Relaxed surfaces of Re2N (P63/mmc)

Miller indices refer to the conventional cell with roughly a = 2.9 Å, c = 9.8 Å. A slab's termination, or an adsorbate's site, needn't be the most stable one. Unless it was free, the lattice is the bulk crystal's, which may come from another functional.

A (0001) slab (4 N and 8 Re atoms), relaxed in RPBE:
12
Lattice="2.8667 0 0 0 4.9652 0 0 0 24.4093" pbc="T T F"
N 1.433 4.219 7.587
Re 0 3.276 8.626
Re 1.433 0.856 8.711
Re 0 1.628 10.788
Re 1.433 4.121 10.754
N 0 3.281 12.098
N 1.433 0.798 12.311
Re 1.433 4.11 13.621
Re 0 1.639 13.655
Re 0 3.338 15.698
Re 1.433 0.793 15.784
N 0 1.736 16.822

A (0001) slab with O added as an adsorbate (8 N, 1 O and 16 Re atoms), relaxed in RPBE with the first 18 atoms held:
25
Lattice="2.8667 4.9652 0 -2.8667 4.9652 0 0 0 24.4093" pbc="T T F"
N -1.433 4.219 6.337
N 1.433 4.219 6.337
Re 0 3.276 7.376
Re 0 8.241 7.376
Re -1.433 5.821 7.461
Re 1.433 5.821 7.461
Re 0 1.628 9.538
Re -1.433 4.121 9.504
Re 1.433 4.121 9.504
Re 0 6.593 9.538
N 0 3.281 10.848
N 0 8.246 10.848
N -1.433 5.763 11.061
N 1.433 5.763 11.061
Re 0 1.639 12.405
Re -1.433 4.11 12.371
Re 1.433 4.11 12.371
Re 0 6.604 12.405
Re 0.048 3.298 14.496
Re -1.433 5.772 14.515
Re 1.433 5.756 14.537
Re -0.048 8.264 14.496
N -0.007 1.661 15.619
N 0.007 6.627 15.619
O -1.433 4.093 15.7
